Relaxed crystal structures

BaAu5 (P6/mmm), relaxed in r2SCAN:
{"group": "P6/mmm", "cell": {"a": 5.829, "c": 4.538}, "sites": [["Ba", "1a", 0, 0, 0], ["Au", "2c", "1/3", "2/3", 0], ["Au", "3g", 0.5, 0, 0.5]]}

LaAu5 (P6/mmm), relaxed in r2SCAN:
{"group": "P6/mmm", "cell": {"a": 5.561, "c": 4.727}, "sites": [["La", "1a", 0, 0, 0], ["Au", "2c", "1/3", "2/3", 0], ["Au", "3g", 0.5, 0, 0.5]]}

CsAu5 (P6/mmm), relaxed in r2SCAN:
{"group": "P6/mmm", "cell": {"a": 6.126, "c": 4.289}, "sites": [["Cs", "1a", 0, 0, 0], ["Au", "2c", "1/3", "2/3", 0], ["Au", "3g", 0.5, 0, 0.5]]}

KAu5 (P6/mmm), relaxed in PBEsol:
{"group": "P6/mmm", "cell": {"a": 5.676, "c": 4.47}, "sites": [["K", "1a", 0, 0, 0], ["Au", "2c", "1/3", "2/3", 0], ["Au", "3g", 0.5, 0, 0.5]]}

NaAu5 (P6/mmm), relaxed in r2SCAN:
{"group": "P6/mmm", "cell": {"a": 5.58, "c": 4.557}, "sites": [["Na", "1a", 0, 0, 0], ["Au", "2c", "1/3", "2/3", 0], ["Au", "3g", 0.5, 0, 0.5]]}

LiAu5 (P6/mmm), relaxed in r2SCAN:
{"group": "P6/mmm", "cell": {"a": 5.512, "c": 4.588}, "sites": [["Li", "1a", 0, 0, 0], ["Au", "2c", "1/3", "2/3", 0], ["Au", "3g", 0.5, 0, 0.5]]}
